Relaxed surfaces of AlNO4 (P61)

Miller indices refer to the conventional cell with roughly a = 13.2 Å, c = 3.5 Å. A slab's termination, or an adsorbate's site, needn't be the most stable one. Unless it was free, the lattice is the bulk crystal's, which may come from another functional.

A (11-20) slab (12 Al, 12 N and 48 O atoms), relaxed in r2SCAN with the first 25 atoms held:
72
Lattice="3.5277 0 0 0 22.84 0 0 0 27.0583" pbc="T T F"
O 2.519 14.214 11.431
O 0.901 3.297 11.71
O 0.167 1.273 11.882
O 2.063 17.642 11.862
O 2.651 5.408 11.983
Al 0.881 5.142 12.093
Al 0.293 17.604 12.147
N 0.874 20.2 12.193
N 0.286 2.38 12.343
O 1.489 21.207 12.671
O 0.419 19.339 13.026
O 3.359 2.671 13.505
O 1.343 7.353 13.636
O 0.313 16.351 13.553
O 1.007 5.249 14.035
O 1.475 0.814 14.393
N 1.462 6.4 14.364
Al 1.469 21.798 14.46
Al 3.232 1.042 14.568
O 3.239 22.026 14.635
N 3.226 16.44 14.665
O 2.771 17.592 14.993
O 3.107 15.487 15.393
O 2.077 6.489 15.475
O 1.595 20.169 15.523
O 2.018 18.06 6.749
O 2.768 4.044 7.008
N 2.042 17.709 7.883
O 3.303 10.619 7.967
N 2.708 4.599 8.059
O 2.685 5.893 8.191
Al 1.528 10.418 8.236
O 1.529 12.276 8.227
O 2.035 16.468 8.265
O 1.697 8.494 8.463
Al 3.302 12.408 8.559
O 2.08 18.515 8.9
O 2.656 4.002 9.2
O 3.131 14.154 9.323
N 1.994 8.697 9.693
Al 2.642 5.728 10.121
O 1.727 9.888 10.089
Al 2.071 17.047 10.126
O 0.878 5.83 10.373
O 2.524 7.883 10.41
O 3.19 12.349 10.48
N 2.932 13.617 10.489
O 0.308 16.779 10.458
O 0.753 20.047 11.005
O 2.149 3.466 16.264
O 3.32 1.625 16.352
N 2.057 20.45 16.682
Al 2.042 5.258 16.929
Al 2.652 17.679 16.949
N 2.838 2.628 16.962
O 0.895 17.352 17.018
O 0.28 5.454 17.1
O 1.951 21.554 17.153
O 2.663 19.522 17.313
O 3.036 2.782 18.136
O 0.896 14.58 18.288
Al 0.896 16.444 18.625
O 2.66 16.917 18.645
O 2.039 5.623 18.755
Al 0.276 6.035 18.852
O 0.275 7.934 18.923
N 0.895 14.326 19.572
O 0.893 13.234 20.032
N 0.277 7.905 20.229
O 0.895 15.421 20.265
O 0.277 6.688 20.672
O 0.279 8.872 20.914

A (10-10) slab (6 Al, 6 N and 24 O atoms), relaxed in r2SCAN:
36
Lattice="3.5277 0 0 0 13.1867 0 0 0 23.7115" pbc="T T F"
O 2.638 0.04 6.866
Al 0.865 13.14 7.242
O 1.382 2.65 7.409
O 0.894 11.337 7.789
N 1.485 2.194 8.515
O 1.009 1.036 8.812
N 0.262 10.867 8.789
O 0.119 9.679 8.941
O 2.098 2.817 9.44
O 3.352 11.706 9.653
O 0.771 5.704 10.217
O 1.479 7.556 11.073
N 0.879 6.438 11.167
Al 2.072 2.424 11.284
O 1.465 10.534 11.343
O 2.19 0.484 11.393
Al 3.222 10.818 11.379
O 0.314 2.534 11.545
O 2.078 4.059 12.166
O 0.426 6.11 12.319
Al 1.458 8.962 12.332
Al 0.308 4.169 12.427
O 3.229 9.247 12.368
N 2.643 0.155 12.545
O 3.243 12.224 12.639
O 2.535 0.89 13.494
O 1.588 8.074 14.059
O 0.334 3.776 14.271
O 1.883 10.101 14.77
O 2.773 5.557 14.899
N 2.026 8.913 14.923
N 3.249 4.399 15.196
O 2.657 8.443 15.922
O 3.146 3.943 16.303
Al 2.629 6.64 16.469
O 0.874 6.554 16.846

A (11-20) slab (12 Al, 12 N and 48 O atoms), relaxed in r2SCAN with the first 26 atoms held:
72
Lattice="3.5277 0 0 0 22.84 0 0 0 26.6277" pbc="T T F"
O 0.755 8.626 11.052
O 2.519 2.794 11.479
O 0.901 14.717 11.759
O 2.063 6.222 11.911
O 0.167 12.693 11.931
O 2.651 16.828 12.031
Al 0.881 16.562 12.141
Al 0.293 6.184 12.195
N 0.874 8.78 12.241
N 0.286 13.8 12.392
O 1.489 9.787 12.72
O 0.419 7.919 13.074
O 0.313 4.931 13.602
O 3.359 14.091 13.553
O 1.343 18.773 13.684
O 1.007 16.669 14.083
O 1.475 12.234 14.442
N 1.462 17.82 14.412
Al 1.469 10.378 14.508
Al 3.232 12.462 14.617
N 3.226 5.02 14.713
O 3.239 10.606 14.683
O 2.771 6.172 15.042
O 3.107 4.067 15.441
O 2.077 17.909 15.523
O 1.595 8.749 15.572
O 2.188 6.983 6.871
O 2.758 15.622 7.014
O 0.783 1.886 7.17
O 1.675 0.784 7.589
N 2.13 6.539 7.969
N 2.701 16.14 8.083
Al 3.18 1.313 8.344
O 2.065 5.273 8.25
O 2.68 17.43 8.261
Al 1.492 21.927 8.422
O 3.285 22.252 8.381
O 1.709 20.051 8.599
O 2.125 7.258 9.053
O 2.655 15.504 9.205
O 2.364 2.813 9.297
N 1.978 20.208 9.858
Al 2.063 5.693 10.145
O 0.047 1.32 10.224
Al 2.642 17.194 10.181
O 1.672 21.363 10.299
N 2.807 2.358 10.42
O 0.878 17.294 10.438
O 0.302 5.369 10.484
O 2.51 19.365 10.534
O 2.152 14.889 16.32
O 3.321 13.047 16.398
N 2.065 9.025 16.727
O 0.904 5.887 17.049
Al 2.659 6.254 17
N 2.845 14.051 17.012
Al 2.041 16.684 16.984
O 1.969 10.125 17.204
O 0.279 16.886 17.154
O 2.67 8.09 17.354
O 3.055 14.202 18.184
Al 0.902 4.998 18.638
O 2.668 5.544 18.732
O 2.038 17.01 18.814
O 0.952 3.294 18.933
Al 0.275 17.423 18.923
O 0.272 19.316 19.05
N 0.166 2.762 20.027
O 0.215 1.602 20.065
N 0.271 19.249 20.355
O 0.275 18.017 20.761
O 0.268 20.193 21.069

A (21-30) slab (18 Al, 18 N and 72 O atoms), relaxed in r2SCAN:
108
Lattice="3.5277 0 0 0 34.8887 0 0 0 26.5815" pbc="T T F"
O 2.625 4.602 6.472
O 2.687 28.491 7.492
N 2.619 5.096 7.555
O 0.945 26.405 7.742
O 2.616 6.38 7.764
Al 0.915 28.296 7.817
O 0.504 11.579 8.217
O 2.314 9.329 8.264
O 0.187 24.459 8.302
O 2.135 14.559 8.405
Al 2.264 11.354 8.53
O 0.907 20.068 8.498
N 0.322 25.635 8.537
O 2.615 4.434 8.662
O 1.434 30.778 8.858
O 0.338 16.69 9.011
Al 2.101 16.41 9.196
N 2.434 9.21 9.513
N 2.171 14.093 9.587
N 0.955 20.59 9.587
O 3.406 26.149 9.625
Al 2.613 6.117 9.672
O 1.051 28.796 9.657
O 1.535 21.69 9.781
N 1.529 29.988 9.758
O 2.252 12.906 9.85
O 0.849 6.152 9.965
O 2.638 8.159 10.099
O 2.1 17.979 10.093
O 2.356 10.309 10.161
Al 0.331 18.138 10.314
O 2.126 14.974 10.506
O 0.427 20.006 10.611
O 2.133 30.275 10.84
O 1.522 24.492 10.851
Al 3.279 24.758 10.971
Al 1.514 22.725 11.409
O 2.611 5.599 11.522
O 3.285 22.962 11.459
Al 0.844 5.499 11.663
O 0.845 3.583 11.855
O 2.221 27.426 11.913
O 0.373 17.25 11.957
Al 2.099 29.292 12.449
O 0.799 32.686 12.549
O 3.305 25.671 12.618
O 0.091 1.737 12.701
O 1.348 8.164 12.676
O 0.342 29.309 12.726
N 0.26 2.938 12.764
O 1.643 21.346 12.768
N 2.683 26.745 12.896
N 3.233 17.551 13.018
O 2.751 18.728 13.07
O 0.987 6.192 13.511
N 1.469 7.369 13.564
N 0.919 33.064 13.686
O 3.407 3.575 13.813
N 2.024 21.983 13.818
O 3.112 16.756 13.906
O 1.855 23.183 13.881
O 2.106 30.501 13.856
O 2.563 27.123 14.033
O 1.541 34.138 13.964
Al 0.336 30.517 14.133
O 2.137 7.671 14.625
O 2.609 21.338 14.727
O 0.457 32.384 14.668
Al 2.607 19.422 14.919
O 1.521 1.959 15.122
O 0.847 19.322 15.059
Al 3.278 2.195 15.173
Al 1.515 0.163 15.61
O 3.285 0.428 15.731
O 0.369 29.534 15.742
O 2.19 4.915 15.971
O 0.362 9.947 16.076
Al 2.095 6.783 16.267
O 0.592 14.611 16.42
O 0.336 6.941 16.489
O 0.875 16.762 16.483
O 2.613 18.769 16.617
O 0.488 12.015 16.731
O 3.299 3.231 16.801
N 3.292 29.821 16.824
Al 0.849 18.803 16.91
O 2.815 31.013 16.925
N 2.719 4.331 16.994
N 0.408 10.827 16.995
O 1.642 33.66 16.957
N 0.67 15.711 17.068
Al 0.337 8.511 17.386
O 2.102 8.231 17.571
O 3.198 29.031 17.723
O 0.851 20.486 17.919
N 2.085 34.174 18.044
O 2.671 4.852 18.084
Al 0.5 13.566 18.052
O 0.371 10.361 18.177
O 1.951 0.462 18.279
O 0.55 15.592 18.317
O 2.268 13.342 18.365
O 0.852 18.54 18.817
Al 2.679 31.514 18.765
O 2.708 33.404 18.839
N 0.855 19.824 19.026
O 0.923 31.318 19.089
O 0.862 20.318 20.109

A (12-30) slab (18 Al, 18 N and 72 O atoms), relaxed in r2SCAN:
108
Lattice="3.5277 0 0 0 34.8887 0 0 0 26.7987" pbc="T T F"
O 2.16 6.001 6.399
O 2.551 32.118 7.199
N 2.145 5.636 7.531
O 2.215 34.239 7.563
O 2.133 4.386 7.891
O 2.019 19.853 7.929
O 0.8 22.509 8.003
N 2.435 33.116 7.975
O 0.43 1.284 8.149
Al 0.246 19.832 8.311
Al 2.195 1.223 8.467
O 2.137 6.416 8.556
O 0.857 30.539 8.714
Al 2.625 30.928 8.796
O 0.274 18.154 9.168
N 0.891 22.254 9.174
O 2.544 32.826 9.22
O 0.186 25.702 9.621
O 0.391 21.179 9.668
O 0.869 27.749 9.708
O 2.16 2.734 9.798
Al 2.129 4.877 9.776
O 1.515 23.024 9.972
O 0.366 4.798 10.118
N 3.163 17.869 10.23
N 0.279 26.732 10.232
O 2.624 29.848 10.243
O 2.179 0.677 10.346
Al 0.851 29.506 10.327
O 3.022 16.728 10.592
N 2.143 1.878 10.784
O 0.857 8.318 10.83
O 2.715 18.848 10.925
O 3.362 26.869 11.417
O 2.125 5.79 11.453
Al 0.357 5.738 11.687
O 2.098 2.195 11.93
Al 1.481 23.093 11.852
N 0.934 8.345 12.028
O 1.245 31.472 12.01
O 3.251 23.284 12.134
O 1.487 24.939 12.124
O 0.998 29.334 12.234
O 1.602 21.194 12.273
Al 3.244 25.133 12.36
O 0.181 12.987 12.506
O 1.516 9.319 12.628
N 1.435 30.467 12.661
O 0.478 7.4 12.756
O 0.827 18.01 12.805
Al 2.583 18.294 12.785
O 0.331 4.408 13.068
O 0.851 14.963 13.065
N 0.277 13.859 13.332
N 2.041 21.03 13.466
O 2.615 19.926 13.734
O 2.095 30.481 13.731
Al 0.82 16.595 14.014
O 2.591 16.879 13.993
O 2.242 27.489 14.042
N 3.199 4.422 14.138
O 3.28 25.57 14.171
O 1.945 21.901 14.293
Al 1.48 9.755 14.438
O 3.366 13.695 14.526
O 2.762 5.555 14.565
O 3.25 9.95 14.675
O 1.487 11.605 14.665
O 3.009 3.416 14.789
N 2.697 26.544 14.77
Al 3.245 11.796 14.946
O 0.334 32.693 14.869
Al 2.121 29.151 15.112
O 0.362 29.099 15.345
O 1.598 8.02 15.382
O 0.951 16.04 15.873
O 2.62 26.571 15.969
N 0.379 33.01 16.015
O 1.258 18.161 16.207
Al 2.614 5.383 16.472
O 0.415 34.212 16.453
O 0.86 5.041 16.555
N 2.043 8.157 16.567
N 1.399 17.02 16.569
O 2.13 30.09 16.681
O 3.279 11.864 16.826
Al 0.365 30.011 17.023
O 0.396 32.155 17
O 2.633 7.14 17.091
O 2.155 13.71 17.131
O 1.95 9.187 17.178
O 0.78 2.063 17.578
N 2.654 12.635 17.625
O 2.038 16.734 17.631
Al 0.861 3.96 18.002
O 2.621 4.35 18.085
O 0.373 28.473 18.242
Al 0.431 33.665 18.332
Al 2.01 15.057 18.487
O 2.194 33.605 18.65
N 0.671 1.773 18.823
O 2.564 12.38 18.795
O 0.255 15.036 18.87
O 0.37 30.503 18.907
O 0.452 0.649 19.236
N 0.381 29.253 19.268
O 0.787 2.771 19.6
O 0.396 28.888 20.4
